Relaxed crystal structures

BaP2N4 (P6322), relaxed in r2SCAN+rVV10:
{"group": "P6_322", "cell": {"a": 4.999, "c": 8.478}, "sites": [["Ba", "2b", 0, 0, 0.25], ["P", "4f", "1/3", "2/3", 0.0586], ["N", "2c", "1/3", "2/3", 0.25], ["N", "6g", 0.3885, 0, 0]]}

Ba2O(N3)F (C2/c), relaxed in r2SCAN+rVV10:
{"group": "C2/c", "cell": {"a": 13.332, "b": 6.261, "c": 6.251, "beta": 90.77}, "sites": [["Ba", "8f", 0.0967, 0.2283, 0.0029], ["O", "4e", 0, -0.0018, 0.25], ["F", "4e", 0, 0.4982, 0.25], ["N", "4d", 0.25, 0.25, 0.5], ["N", "8f", 0.2467, 0.3845, 0.6314]]}

KBa3(CN2)(N3)F4 (Cmme), relaxed in r2SCAN+rVV10:
{"group": "Cmme", "cell": {"a": 8.714, "b": 8.557, "c": 13.24}, "sites": [["K", "4a", 0.25, 0, 0], ["Ba", "8l", 0.25, 0, 0.2667], ["Ba", "4g", 0, 0.25, 0.4971], ["F", "8m", 0, -0.0012, 0.3801], ["F", "8n", 0.2557, 0.25, 0.3856], ["C", "4g", 0, 0.25, 0.1452], ["N", "8n", 0.1419, 0.25, 0.1457], ["N", "4g", 0, 0.25, 0.8661], ["N", "8m", 0, 0.3873, 0.8658]]}

CsBa3(CN2)(N3)F4 (Cmme), relaxed in r2SCAN+rVV10:
{"group": "Cmme", "cell": {"a": 8.802, "b": 8.662, "c": 13.826}, "sites": [["Cs", "4a", 0.25, 0, 0], ["Ba", "8l", 0.25, 0, 0.2793], ["Ba", "4g", 0, 0.25, 0.497], ["F", "8m", 0, -0.0009, 0.3868], ["F", "8n", 0.2566, 0.25, 0.3915], ["C", "4g", 0, 0.25, 0.1654], ["N", "8n", 0.1405, 0.25, 0.1656], ["N", "4g", 0, 0.25, 0.8419], ["N", "8m", 0, 0.3856, 0.842]]}

CsBa2Sr(CN2)(N3)F4 (Cmme), relaxed in r2SCAN+rVV10:
{"group": "Cmme", "cell": {"a": 8.626, "b": 8.524, "c": 13.695}, "sites": [["Cs", "4a", 0.25, 0, 0], ["Ba", "8l", 0.25, 0, 0.2857], ["Sr", "4g", 0, 0.25, 0.498], ["F", "8m", 0, 0.0014, 0.3971], ["F", "8n", 0.2574, 0.25, 0.3999], ["C", "4g", 0, 0.25, 0.1681], ["N", "8n", 0.1432, 0.25, 0.1683], ["N", "4g", 0, 0.25, 0.839], ["N", "8m", 0, 0.3877, 0.8391]]}

CsBa3O(N3)2F3 (C2/m), relaxed in r2SCAN+rVV10:
{"group": "C2/m", "cell": {"a": 8.906, "b": 8.825, "c": 13.825, "beta": 90.54}, "sites": [["Cs", "4g", 0, 0.255, 0], ["Ba", "8j", -0.0037, 0.2399, 0.2969], ["Ba", "4i", 0.2304, 0, 0.4994], ["O", "4i", -0.0002, 0, 0.3805], ["F", "4i", 0.494, 0, 0.3871], ["F", "8j", 0.2473, 0.2525, 0.3882], ["N", "4i", 0.2476, 0, 0.1538], ["N", "8j", 0.2477, 0.1335, 0.1534], ["N", "4i", 0.2501, 0, 0.8516], ["N", "4i", 0.3819, 0, 0.8464], ["N", "4i", 0.1181, 0, 0.8569]]}

CsBa3(CN2)(N3)F4 (P-42m), relaxed in r2SCAN+rVV10:
{"group": "P-42m", "cell": {"a": 6.169, "c": 13.857}, "sites": [["Cs", "2e", 0.5, 0, 0], ["Ba", "4m", 0, 0.5, 0.2793], ["Ba", "1c", 0, 0, 0.5], ["Ba", "1b", 0.5, 0.5, 0.5], ["F", "4n", 0.254, 0.254, 0.3918], ["F", "4n", 0.2492, 0.2492, 0.6134], ["C", "2g", 0, 0, 0.1658], ["N", "4n", 0.1418, 0.1418, 0.1662], ["N", "2h", 0.5, 0.5, 0.1577], ["N", "4n", 0.3654, 0.3654, 0.8425]]}

CsBa3(CN2)(N3)F4 (P-421m), relaxed in r2SCAN+rVV10:
{"group": "P-42_1m", "cell": {"a": 6.155, "c": 27.748}, "sites": [["Cs", "4d", 0, 0, 0.0759], ["Ba", "4d", 0, 0, 0.2154], ["Ba", "4d", 0, 0, 0.4361], ["Ba", "2c", 0, 0.5, 0.3251], ["Ba", "2c", 0, 0.5, 0.6734], ["F", "4e", 0.2546, 0.7546, 0.2714], ["F", "4e", 0.2495, 0.7495, 0.7307], ["F", "4e", 0.2507, 0.7507, 0.3816], ["F", "4e", 0.2528, 0.7528, 0.6191], ["C", "2c", 0, 0.5, 0.1585], ["N", "4e", 0.1421, 0.6421, 0.1587], ["N", "2c", 0, 0.5, 0.8453], ["N", "4e", 0.1349, 0.6349, 0.8454], ["N", "2c", 0, 0.5, -0.0002], ["N", "4e", 0.6352, 0.1352, 0.0002], ["C", "2c", 0, 0.5, 0.5003], ["N", "4e", 0.1419, 0.6419, 0.5003]]}

CsBa3(CN2)(N3)F4 (P21212), relaxed in r2SCAN+rVV10:
{"group": "P2_12_12", "cell": {"a": 6.2, "b": 6.202, "c": 13.699}, "sites": [["Cs", "2a", 0, 0, 0.1478], ["Ba", "2a", 0, 0, 0.8467], ["Ba", "2b", 0, 0.5, 0.371], ["Ba", "2b", 0, 0.5, 0.629], ["F", "4c", 0.2675, 0.2686, 0.2614], ["F", "4c", 0.2654, 0.7358, 0.2612], ["N", "2b", 0, 0.5, 0.0001], ["N", "4c", 0.1345, 0.6341, 0.0001], ["C", "2a", 0, 0, 0.4971], ["N", "4c", 0.141, 0.1409, 0.497]]}
